Relaxed point defects in Si2Te3Se (I-4)

Each is one defect in a periodic cell, named by the atoms that it adds and removes. Nearby atoms may have rearranged, and its site needn't be the most stable one. Unless it was free, the lattice is the bulk crystal's, which may come from another functional.

Sb in place of one Te atom (SbSe8Si16Te23, charge +1), loosely relaxed in r2SCAN:
48
Lattice="-12.4808 0 0 0 -12.4808 0 0 0 20.1616" pbc="T T T"
Te -11.779 -3.029 0.148
Te -1.001 -9.391 0.392
Si -11.597 -10.782 1.325
Si -1.04 -1.638 1.356
Te -12.459 -6.245 2.124
Te -9.919 -9.397 2.594
Te -2.582 -3.139 2.648
Te -12.384 -0.053 2.94
Si -11.379 -7.753 3.832
Si -1.089 -4.774 3.845
Se -0.433 -8.97 4.993
Se -9.747 -6.697 5.032
Se -2.719 -5.84 5.043
Se -12.038 -3.561 5.014
Si -1.506 -7.36 6.252
Si -10.963 -5.185 6.251
Te -6.243 -6.277 7.084
Te -3.141 -8.865 7.409
Te -9.333 -3.682 7.415
Te -12.471 -6.275 7.934
Si -4.67 -7.348 8.736
Si -7.802 -5.195 8.74
Te -9.178 -6.857 10.029
Te -3.284 -5.675 10.001
Te -6.819 -3.32 10.122
Te -5.635 -9.211 10.151
Si -7.302 -7.825 11.423
Si -5.149 -4.696 11.398
Te -6.243 -0.018 12.215
Te -3.627 -3.146 12.696
Te -8.818 -9.348 12.768
Te -6.216 -6.254 13.071
Si -7.329 -11.003 13.91
Si -5.126 -1.529 13.881
Se -8.934 -12.123 15.143
Se -6.614 -2.763 15.105
Se -3.526 -0.443 15.141
Se -5.844 -9.806 15.17
Si -4.763 -11.445 16.349
Si -7.699 -1.159 16.32
Te -9.355 -2.726 17.41
Te -3.137 -9.896 17.489
Te -12.099 -11.977 17.585
Te -6.244 -0.077 18.07
Si -10.687 -1.282 18.939
Si -1.701 -11.258 19.022
Sb -10.005 -11.308 19.415
Te -2.856 -0.787 19.954

Sb in place of one Te atom (SbSe8Si16Te23, charge -1), loosely relaxed in r2SCAN:
48
Lattice="-12.4808 0 0 0 -12.4808 0 0 0 20.1616" pbc="T T T"
Te -0.732 -9.417 0.376
Si -1.144 -1.725 1.243
Si -11.497 -10.944 1.445
Sb -12.161 -6.521 1.874
Te -2.558 -3.373 2.491
Te -0.091 -0.191 2.942
Te -9.863 -9.76 2.962
Si -0.967 -5.062 3.537
Si -11.309 -7.883 3.829
Se -11.999 -3.736 4.793
Se -2.654 -5.971 4.868
Se -0.359 -9.058 5.124
Se -9.702 -6.871 5.185
Si -1.488 -7.395 6.195
Si -10.965 -5.252 6.151
Te -6.246 -6.205 7.066
Te -9.401 -3.655 7.335
Te -3.158 -8.815 7.443
Te -0.056 -6.194 7.888
Si -4.664 -7.254 8.717
Si -7.837 -5.097 8.676
Te -9.19 -6.747 10.011
Te -3.309 -5.546 9.982
Te -6.859 -3.212 10.059
Te -5.645 -9.074 10.178
Si -7.323 -7.688 11.427
Si -5.174 -4.545 11.366
Te -6.225 -12.336 12.228
Te -3.663 -2.991 12.665
Te -8.803 -9.188 12.811
Te -6.239 -6.091 13.046
Si -5.154 -1.39 13.907
Si -7.298 -10.848 13.95
Se -8.944 -11.919 15.138
Se -6.699 -2.604 15.064
Se -5.763 -9.686 15.173
Se -3.536 -0.374 15.178
Si -7.766 -0.998 16.323
Si -4.725 -11.331 16.413
Te -0.071 -12.402 17.155
Te -9.41 -2.522 17.428
Te -3.127 -9.865 17.65
Te -6.279 -12.437 18.053
Si -10.988 -1.055 18.756
Si -1.56 -11.385 18.966
Te -2.995 -0.711 20.03
Te -9.691 -11.821 20.059
Te -11.897 -3.002 20.095

Sb in place of one Te atom (SbSe8Si16Te23, atomic moments summing to 0.4 μB), loosely relaxed in r2SCAN:
48
Lattice="-12.4808 0 0 0 -12.4808 0 0 0 20.1616" pbc="T T T"
Te -11.859 -2.942 0.049
Te -0.613 -9.524 0.055
Si -11.41 -10.879 1.344
Si -1.062 -1.593 1.347
Te -12.465 -6.235 2.141
Te -9.877 -9.35 2.649
Te -2.595 -3.106 2.662
Te -12.456 -0.009 2.977
Si -11.391 -7.746 3.837
Si -1.078 -4.729 3.826
Se -0.439 -8.946 5.035
Se -2.704 -5.797 5.047
Se -12.033 -3.532 5.032
Se -9.77 -6.687 5.071
Si -1.507 -7.32 6.256
Si -10.974 -5.157 6.263
Te -6.245 -6.234 7.094
Te -3.139 -8.836 7.408
Te -9.357 -3.635 7.428
Te -0.008 -6.233 7.957
Si -4.666 -7.322 8.726
Si -7.824 -5.153 8.732
Te -9.175 -6.835 10.018
Te -3.311 -5.644 10.013
Te -5.647 -9.174 10.139
Te -6.839 -3.309 10.15
Si -7.325 -7.822 11.429
Si -5.156 -4.662 11.433
Te -6.225 -0.002 12.202
Te -8.84 -9.351 12.742
Te -3.632 -3.138 12.743
Te -6.238 -6.246 13.064
Si -7.32 -10.98 13.894
Si -5.151 -1.513 13.9
Se -8.949 -12.055 15.104
Se -5.797 -9.784 15.102
Se -6.673 -2.723 15.094
Se -3.53 -0.454 15.139
Si -4.741 -11.413 16.331
Si -7.765 -1.111 16.312
Te -12.467 -12.439 17.155
Te -9.428 -2.642 17.394
Te -3.14 -9.886 17.511
Te -6.264 -0.019 18.016
Si -1.576 -11.385 18.804
Si -10.895 -1.102 18.769
Sb -9.483 -11.901 20.107
Te -2.907 -0.601 20.094
